Relaxed surfaces of LiTlBa2Mg4P4Cr2O24 (R3)

Miller indices refer to the conventional cell with roughly a = 4.9 Å, c = 66.4 Å. A slab's termination, or an adsorbate's site, needn't be the most stable one. Unless it was free, the lattice is the bulk crystal's, which may come from another functional.

A (0001) slab (2 Ba, 2 Cr, 1 Li, 4 Mg, 24 O, 4 P and 1 Tl atoms), relaxed in r2SCAN+rVV10:
38
Lattice="4.9288 0 0 -2.4644 4.2684 0 0 0 37.5005" pbc="T T F"
O 0 2.846 7.902
Cr 0 2.846 9.458
O -0.765 1.472 10.045
O 1.572 2.87 10.045
O -0.807 4.195 10.045
Mg 2.464 1.423 11.161
Mg 0 0 11.288
O 0.778 1.592 12.379
O -1.475 2.799 12.379
O 0.697 4.146 12.379
P 0 2.846 12.895
O 0 2.846 14.407
Ba 2.464 1.423 14.946
O 0 0 15.444
P 0 0 16.953
O 1.464 0.123 17.473
O 4.09 1.206 17.473
O 1.839 2.939 17.473
Li 2.464 1.423 18.752
Tl 0 2.846 18.752
O 3.465 0.123 20.032
O 0.839 1.206 20.032
O 3.089 2.939 20.032
P 0 0 20.551
O 0 0 22.061
Ba 2.464 1.423 22.558
O 0 2.846 23.097
P 0 2.846 24.609
O -0.778 1.592 25.125
O 1.475 2.799 25.125
O -0.697 4.146 25.125
Mg 0 0 26.217
Mg 2.464 1.423 26.343
O 0.765 1.472 27.459
O -1.572 2.87 27.459
O 0.807 4.195 27.459
Cr 0 2.846 28.046
O 0 2.846 29.602

A (0001) slab (4 Ba, 4 Cr, 2 Li, 8 Mg, 48 O, 8 P and 2 Tl atoms), relaxed in r2SCAN+rVV10 with the first 40 atoms held:
76
Lattice="4.9288 0 0 -2.4644 4.2684 0 0 0 59.5702" pbc="T T F"
Li 2.464 1.423 18.753
Tl 0 2.846 18.755
O 3.465 0.124 20.033
O 0.839 1.206 20.033
O 3.089 2.939 20.033
P 0 0 20.553
O 0 0 22.062
Ba 2.464 1.423 22.56
O 0 2.846 23.093
P 0 2.846 24.605
O -0.781 1.593 25.121
O 1.475 2.796 25.121
O -0.694 4.148 25.121
Mg 0 0 26.203
Mg 2.464 1.423 26.35
O 0.756 1.471 27.45
O -1.568 2.878 27.45
O 0.812 4.187 27.45
Cr 0 2.846 28.039
O 0 2.846 29.6
O 2.464 1.423 29.97
Cr 2.464 1.423 31.532
O 1.696 0.055 32.121
O 4.033 1.441 32.121
O 1.664 2.772 32.121
Mg 0 0 33.24
Mg 0 2.846 33.354
O 3.241 0.168 34.451
O 0.989 1.378 34.451
O 3.163 2.723 34.451
P 2.464 1.423 34.967
O 2.464 1.423 36.479
Ba 0 0 37.02
O 0 2.846 37.515
P 0 2.846 39.025
O -0.625 1.516 39.544
O 1.464 2.969 39.544
O -0.838 4.052 39.544
Li 0 0 40.823
Tl 2.464 1.423 40.825
O 0 2.846 7.902
Cr 0 2.846 9.458
O -0.765 1.472 10.045
O 1.572 2.87 10.045
O -0.807 4.195 10.045
Mg 2.464 1.423 11.161
Mg 0 0 11.288
O 0.778 1.592 12.379
O -1.475 2.799 12.379
O 0.697 4.146 12.379
P 0 2.846 12.895
O 0 2.846 14.407
Ba 2.464 1.423 14.946
O 0 0 15.444
P 0 0 16.953
O 1.464 0.123 17.473
O 4.09 1.206 17.473
O 1.839 2.939 17.473
O 0.625 1.516 42.102
O -1.464 2.969 42.102
O 0.839 4.052 42.102
P 0 2.846 42.621
O 0 2.846 44.131
Ba 0 0 44.628
O 2.464 1.423 45.167
P 2.464 1.423 46.679
O 1.686 0.169 47.195
O 3.939 1.376 47.195
O 1.768 2.724 47.195
Mg 0 2.846 48.286
Mg 0 0 48.413
O 3.229 0.049 49.529
O 0.893 1.447 49.529
O 3.271 2.772 49.529
Cr 2.464 1.423 50.116
O 2.464 1.423 51.672
